Relaxed structures from a DFT study of the reaction Si-C + NH3 → Si-NH2 + H-C of one molecule with one Si-C bond in hydrogenated amorphous silicon carbide (SiC:H) with 42% H (modelled as Si40C44H60)

They can include metastable forms, forms that only their symmetry keeps from distorting, and reference structures, such as a clean host or a free molecule. Many lattices were held, and may come from another functional. Learned potentials proposed many of the starting structures, and made any amorphous part.

A cell of the film with the gas or its products, at a minimum along the reaction's path (44 C, 63 H, 1 N and 40 Si atoms), relaxed in r2SCAN+rVV10:
148
Lattice="11.4474 0.0899 0.2457 0.0923 10.924 -0.1013 0.2457 -0.1011 11.2469" pbc="T T T"
C 1.926 2.499 0.104
Si 3.054 0.975 0.188
H 6.313 9.408 0.334
C 3.413 5.388 0.44
H 2.822 9.494 0.354
C 2.158 10.371 0.383
H 5.373 0.504 0.854
Si 5.205 5.84 0.88
C 8.631 8.091 0.938
C 10.598 2.069 0.999
H 7.366 2.746 0.976
C 9.537 5.053 0.967
Si 10.484 8.683 0.96
H 10.557 5.428 1.128
H 4.94 7.25 1.202
C 4.51 0.936 1.376
H 2.952 5.326 1.437
H 11.313 7.516 1.376
Si 9.554 0.57 1.492
Si 0.754 2.525 1.625
H 5.54 3.617 1.579
H 4.805 1.905 1.776
H 9.119 4.865 1.97
Si 1.224 10.393 1.994
H 7.098 10.006 2.118
C 10.803 10.132 2.133
H 4.294 0.274 2.222
C 5.704 4.535 2.162
H 7.252 1.082 2.331
H 0.7 3.867 2.269
H 6.786 4.578 2.338
H 2.105 8.119 2.304
H 5.441 8.166 2.589
Si 7.717 8.764 2.615
H 6.423 6.736 2.742
C 1.327 1.196 2.809
C 8.249 1.157 2.778
H 8.467 2.226 2.891
C 2.174 9.04 2.899
H 3.23 9.342 2.886
H 2.387 1.384 3.024
C 6.258 7.727 3.169
H 3.402 4.887 3.415
H 10.726 7.917 3.499
H 8.537 6.207 3.602
H 4.807 1.828 3.737
H 0.812 1.283 3.77
Si 4.764 4.386 3.75
Si 10.452 9.333 3.822
H 1.926 8.793 3.928
H 7.856 3.599 4.012
H 0.76 6.865 4.038
H 10.537 4.404 4.106
C 8.641 9.399 4.168
Si 8.265 0.433 4.53
H 10.533 1.558 4.524
C 4.695 2.609 4.494
H 4.979 9.945 4.621
C 8.66 6.29 4.691
Si 5.496 7.348 4.853
H 4.091 7.852 4.872
H 2.464 4.457 5.048
C 0.373 6.537 5.002
C 7.688 3.544 5.093
C 5.493 5.499 5.08
Si 10.369 5.479 5.142
H 0.925 9.944 5.125
H 2.376 1.177 5.25
C 9.819 1.407 5.34
H 1.155 5.957 5.502
Si 8.348 7.983 5.454
C 11.336 9.69 5.493
Si 6.186 2.495 5.582
Si 7.302 5.297 5.557
C 6.739 0.715 5.738
Si 3.289 2.221 5.782
Si 5.806 10.012 5.865
C 2.833 3.974 5.954
Si 9.18 3.052 6.084
C 6.563 8.211 6.144
H 8.207 9.988 6.237
Si 11.295 8.029 6.409
Si 4.49 4.754 6.49
H 3.365 6.697 6.502
Si 10.317 0.07 6.577
H 2.16 4.22 6.773
C 10.177 4.613 6.803
C 9.519 7.758 6.936
C 8.759 10.44 7.049
H 0.7 2.714 7.173
C 5.638 3.394 7.229
N 3.87 6.185 7.227
H 4.322 8.904 7.344
Si 7.545 0.933 7.43
C 4.818 9.877 7.427
C 7.465 5.732 7.454
H 1.483 6.799 7.46
C 8.421 2.569 7.638
H 4.043 10.614 7.585
C 3.455 1.774 7.67
C 0.884 7.681 7.696
Si 9.262 6.081 7.766
H 2.857 0.899 7.936
H 1.596 8.499 7.872
H 3.246 6.078 8.021
Si 6.502 7.373 7.973
H 2.855 2.618 8.059
Si 11.413 3.922 8.068
Si 7.192 3.982 8.075
H 0.408 0.72 8.189
H 0.934 4.894 8.185
Si 8.924 9.037 8.163
C 10.828 0.458 8.332
Si 5.08 2.173 8.571
Si 9.669 1.877 8.835
H 4.137 7.72 8.938
Si 5.936 10.015 8.942
H 2.073 10.097 8.917
C 6.476 0.842 8.962
C 7.368 8.712 9.099
C 5.037 7.179 9.221
H 2.733 4.262 9.377
H 4.758 6.135 9.372
C 9.879 6.34 9.6
Si 11.529 7.412 9.605
Si 10.231 10.132 9.609
C 10.835 3.063 9.705
H 10.38 5.376 9.806
H 3.822 0.72 10.059
H 6.748 6.314 10.137
H 1.049 6.454 10.103
H 5.082 9.799 10.127
Si 7.978 1.174 10.206
C 5.033 3.087 10.232
H 5.364 7.592 10.18
Si 1.299 10.262 10.177
Si 6.792 3.933 10.313
Si 0.556 1.742 10.462
C 11.416 9.041 10.52
Si 3.325 3.774 10.66
H 5.221 2.279 10.948
C 6.98 5.679 10.991
Si 7.895 9.107 10.965
C 8.969 10.699 10.992
C 7.976 2.766 11.193
H 3.192 6.157 11.208
Si 8.798 6.273 11.306
Si 9.821 3.293 11.353

A cell of the film after the reaction (44 C, 63 H, 1 N and 40 Si atoms), relaxed in r2SCAN+rVV10:
148
Lattice="11.4474 0.0899 0.2457 0.0923 10.924 -0.1013 0.2457 -0.1011 11.2469" pbc="T T T"
C 1.919 2.501 0.118
Si 3.048 0.979 0.2
H 6.306 9.414 0.326
C 3.411 5.397 0.431
H 2.813 9.499 0.369
C 2.151 10.378 0.399
H 5.368 0.503 0.855
Si 5.201 5.852 0.876
C 8.623 8.094 0.937
C 10.588 2.075 1.004
H 7.354 2.751 0.976
C 9.527 5.059 0.966
Si 10.479 8.686 0.96
H 10.546 5.434 1.13
H 4.938 7.27 1.172
C 4.51 0.943 1.379
H 2.942 5.353 1.427
H 11.306 7.517 1.375
Si 9.547 0.573 1.494
Si 0.743 2.529 1.636
H 5.542 3.64 1.604
H 4.811 1.915 1.768
H 9.104 4.875 1.967
Si 1.214 10.398 2.008
H 7.083 10.005 2.115
C 10.794 10.135 2.133
H 4.297 0.289 2.233
C 5.7 4.565 2.178
H 7.242 1.079 2.331
H 0.688 3.873 2.275
H 2.115 8.131 2.301
H 6.782 4.611 2.354
H 5.427 8.161 2.586
Si 7.704 8.764 2.615
H 6.412 6.735 2.747
C 1.316 1.202 2.822
C 8.239 1.158 2.777
H 8.453 2.228 2.889
C 2.165 9.044 2.91
H 3.218 9.359 2.914
H 2.379 1.391 3.028
C 6.243 7.726 3.169
H 3.39 4.891 3.417
H 10.719 7.918 3.498
H 8.525 6.201 3.603
H 4.848 1.841 3.711
H 0.81 1.292 3.788
Si 4.751 4.398 3.766
Si 10.441 9.335 3.818
H 1.91 8.777 3.932
H 7.856 3.608 4.014
H 10.529 4.407 4.106
H 0.764 6.866 4.053
C 8.63 9.4 4.164
Si 8.261 0.436 4.529
H 10.527 1.565 4.527
C 4.709 2.606 4.479
H 4.989 9.947 4.611
C 8.648 6.288 4.692
Si 5.473 7.356 4.853
H 4.079 7.874 4.896
H 2.438 4.386 5.013
C 0.369 6.537 5.015
C 7.682 3.552 5.094
C 5.462 5.513 5.119
Si 10.367 5.48 5.143
H 0.913 9.943 5.119
H 2.463 1.057 5.231
C 9.811 1.414 5.34
Si 8.342 7.983 5.447
H 1.16 5.981 5.53
C 11.322 9.697 5.484
Si 6.186 2.497 5.582
Si 7.286 5.3 5.566
C 6.74 0.718 5.736
Si 3.31 2.158 5.761
C 2.797 3.89 5.915
Si 5.812 10.018 5.856
Si 9.173 3.057 6.086
C 6.559 8.214 6.139
H 8.206 9.989 6.239
Si 11.284 8.038 6.402
Si 4.417 4.731 6.487
Si 10.312 0.075 6.575
H 2.111 4.128 6.723
C 10.173 4.611 6.802
C 9.508 7.759 6.932
C 8.754 10.443 7.051
H 0.688 2.709 7.188
C 5.627 3.384 7.219
N 3.568 6.025 7.207
H 3.992 6.934 7.283
H 4.276 8.957 7.328
Si 7.54 0.936 7.432
H 1.609 7.007 7.421
C 4.82 9.901 7.416
C 7.468 5.733 7.457
C 8.413 2.573 7.64
H 4.072 10.665 7.57
C 3.456 1.762 7.668
C 0.871 7.767 7.688
Si 9.267 6.079 7.763
H 1.448 8.683 7.877
H 2.846 0.901 7.953
H 2.864 2.623 8.031
H 3.009 5.836 8.034
Si 6.545 7.385 7.956
Si 11.408 3.929 8.069
Si 7.175 3.982 8.07
H 0.403 0.724 8.192
H 0.925 4.912 8.167
Si 8.926 9.039 8.162
C 10.823 0.463 8.333
Si 5.076 2.172 8.568
Si 9.665 1.884 8.838
H 4.102 7.701 8.904
Si 5.93 10.017 8.938
H 2.081 10.118 8.939
C 6.472 0.841 8.966
C 5.017 7.154 9.137
C 7.364 8.711 9.098
H 4.75 6.107 9.275
H 2.701 4.244 9.392
C 9.884 6.348 9.595
Si 11.537 7.426 9.587
Si 10.23 10.135 9.61
C 10.83 3.072 9.711
H 10.386 5.386 9.808
H 3.814 0.72 10.07
H 6.737 6.316 10.128
H 1.064 6.465 10.073
H 5.342 7.564 10.096
H 5.066 9.781 10.114
Si 7.973 1.178 10.207
C 5.023 3.088 10.23
Si 1.293 10.271 10.193
Si 6.781 3.935 10.31
Si 0.549 1.75 10.471
C 11.415 9.046 10.523
Si 3.315 3.772 10.668
H 5.212 2.28 10.945
C 6.972 5.684 10.983
Si 7.891 9.111 10.967
C 8.964 10.701 10.99
C 7.966 2.77 11.194
H 3.196 6.16 11.184
Si 8.794 6.278 11.299
Si 9.812 3.298 11.355
